Relaxed surfaces of Ba5Sn2O9 (C2)

Miller indices refer to the conventional cell with roughly a = 18.3 Å, b = 4.1 Å, c = 23.1 Å, beta = 109.5°. A slab's termination, or an adsorbate's site, needn't be the most stable one. Unless it was free, the lattice is the bulk crystal's, which may come from another functional.

A (101) slab (30 Ba, 54 O and 12 Sn atoms), relaxed in r2SCAN with the first 36 atoms held:
96
Lattice="4.1409 0 0 0 33.7698 0 0 0 28.7542" pbc="T T F"
O 0.012 8.899 12.249
O 2.068 25.809 12.194
Sn 4.139 25.824 12.193
Ba 2.064 11.1 12.379
O 4.13 27.901 12.381
O 2.065 29.924 12.647
O 4.139 13.168 12.749
Sn 4.135 29.979 12.673
Ba 2.067 15.232 12.878
O 4.113 32 13.121
O 4.136 17.29 13.242
Ba 2.066 19.363 13.376
O 4.137 21.428 13.748
Ba 0.011 0.7 13.772
Ba 2.061 23.509 13.879
O 2.081 2.536 14.029
O 4.138 25.576 14.266
Ba 0.021 4.537 14.366
Ba 2.091 27.617 14.389
O 2.068 6.578 14.489
O 0.01 29.618 14.725
Ba 4.131 8.644 14.876
O 2.066 10.725 15.006
Ba 2.081 31.453 14.982
Ba 4.136 12.791 15.378
O 2.066 14.864 15.512
O 2.043 0.153 15.634
Ba 4.137 16.922 15.877
O 2.069 18.986 16.005
Sn 2.064 2.175 16.081
O 4.136 2.23 16.107
O 2.06 4.253 16.374
Ba 4.134 21.053 16.375
O 2.082 23.254 16.505
Sn 2.068 6.329 16.561
O 4.138 6.344 16.56
Ba 2.058 7.91 8.054
O 4.127 9.671 8.117
Ba 2.06 11.715 8.538
O 4.135 13.63 8.672
Ba 2.065 15.778 9.031
O 4.137 17.755 9.154
Ba 2.064 19.904 9.526
O 4.121 7.303 9.636
O 4.136 21.882 9.657
Ba 2.067 24.038 10.029
O 2.056 9.364 10.149
Sn 4.123 9.273 10.223
O 0 26.003 10.155
O 4.129 11.336 10.504
Ba 2.063 28.162 10.538
O 0.03 30.267 10.645
O 2.064 13.42 10.695
Sn 4.134 13.421 10.705
O 4.135 15.478 10.939
Ba 1.908 32.258 11.082
O 2.065 17.538 11.187
Sn 4.136 17.553 11.188
O 0.964 0.786 11.373
Ba 2.179 2.906 11.427
O 4.136 19.606 11.443
O 2.065 21.661 11.69
Sn 4.136 21.686 11.69
O 0.347 4.649 11.85
Ba 1.939 6.736 11.772
O 4.136 23.741 11.945
O 2.065 8.412 16.809
O 2.418 27.504 16.904
Ba 4.009 25.417 16.982
Sn 2.065 10.467 17.064
O 4.136 10.492 17.064
O 2.065 12.547 17.311
Ba 0.108 29.248 17.327
O 3.034 31.368 17.381
Sn 2.065 14.6 17.566
O 4.136 14.615 17.568
Ba 3.979 33.665 17.672
O 2.064 16.675 17.815
Sn 2.064 18.732 18.049
O 2.1 1.887 18.109
O 4.134 18.733 18.059
Ba 4.134 3.991 18.216
O 2.058 20.817 18.25
Sn 2.053 22.88 18.531
O 2.071 6.151 18.6
O 4.126 22.79 18.605
Ba 4.137 8.115 18.725
O 2.066 10.271 19.097
O 2.05 24.85 19.118
Ba 4.135 12.25 19.229
O 2.066 14.399 19.6
Ba 4.135 16.375 19.723
O 2.064 18.523 20.082
Ba 4.13 20.439 20.216
O 2.057 22.483 20.637
Ba 4.129 24.244 20.7

A (201) slab (30 Ba, 54 O and 12 Sn atoms), relaxed in r2SCAN with the first 33 atoms held:
96
Lattice="4.1409 0 0 2.0705 27.3308 0 0 0 29.9296" pbc="T T F"
Ba 4.162 24.478 12.174
O 2.068 22.458 12.493
Ba 4.131 20.356 12.558
O 2.066 18.296 12.878
Ba 4.136 16.199 12.958
O 2.066 14.145 13.273
Ba 4.137 12.057 13.359
O 2.069 10.014 13.677
Ba 4.134 7.915 13.76
Ba 4.064 3.703 14.129
O 2.082 5.737 14.106
O 2.351 1.445 14.51
Ba 2.132 26.87 14.642
O 4.421 24.964 14.774
O 4.153 20.672 15.178
Ba 1.993 22.706 15.155
Ba 2.064 18.494 15.525
O 4.139 16.396 15.608
Ba 2.067 14.352 15.925
O 4.136 12.264 16.012
Ba 2.066 10.21 16.326
O 4.137 8.113 16.406
Ba 2.061 6.053 16.726
O 4.138 3.952 16.792
Ba 2.091 1.932 17.11
O 2.065 20.706 17.233
Sn 4.135 20.765 17.246
O 4.113 22.836 17.249
O 2.081 27.236 17.211
O 4.13 18.673 17.407
Ba 4.152 25.388 17.354
O 2.068 16.591 17.674
Sn 4.139 16.605 17.67
Ba 2.087 0.502 7.795
O 2.088 26.209 7.87
Ba 4.144 23.925 8.287
O 2.073 22.092 8.386
Ba 4.139 19.888 8.704
O 2.066 17.939 8.781
Ba 4.136 15.813 9.095
O 2.066 13.756 9.178
Ba 4.136 11.738 9.49
O 4.139 1.181 9.62
O 2.065 9.589 9.598
O 2.064 5.602 9.9
Ba 4.133 7.71 9.872
O 4.155 26.333 9.891
Sn 2.085 26.399 9.947
Ba 4.14 3.918 9.967
O 2.071 24.336 10.181
Sn 2.072 22.233 10.438
O 4.142 22.248 10.402
O 2.068 20.177 10.595
Sn 2.066 18.09 10.832
O 4.137 18.099 10.788
O 2.066 16.022 10.98
Sn 2.066 13.953 11.223
O 4.136 13.952 11.185
O 2.065 11.878 11.382
Sn 2.065 9.82 11.637
O 4.136 9.815 11.598
Ba 2.101 1.086 11.903
O 2.052 3.591 11.912
O 2.062 7.734 11.859
Sn 2.06 5.664 12.017
O 4.132 5.699 11.966
O 2.098 26.662 11.973
O 4.137 14.506 17.805
O 2.066 12.43 18.05
Sn 4.137 12.47 18.081
O 4.136 10.38 18.237
O 2.066 8.313 18.448
Sn 4.136 8.327 18.476
O 4.137 6.25 18.622
O 2.069 4.216 18.842
Sn 4.14 4.193 18.874
O 4.137 2.145 19.07
O 2.074 0.18 19.236
Sn 4.145 0.065 19.29
O 4.139 20.737 19.329
O 2.06 25.349 19.374
Ba 2.066 18.819 19.512
Ba 2.071 22.646 19.485
O 4.138 16.634 19.69
Ba 2.068 14.802 19.814
O 4.137 12.591 20.108
Ba 2.066 10.629 20.198
O 4.136 8.488 20.502
Ba 2.068 6.464 20.599
O 4.141 4.419 20.899
Ba 2.071 2.337 20.997
O 4.133 23.302 21.195
O 4.147 0.308 21.32
Ba 4.145 25.66 21.348
O 2.069 19.869 21.815
Ba 4.14 20.994 22.141
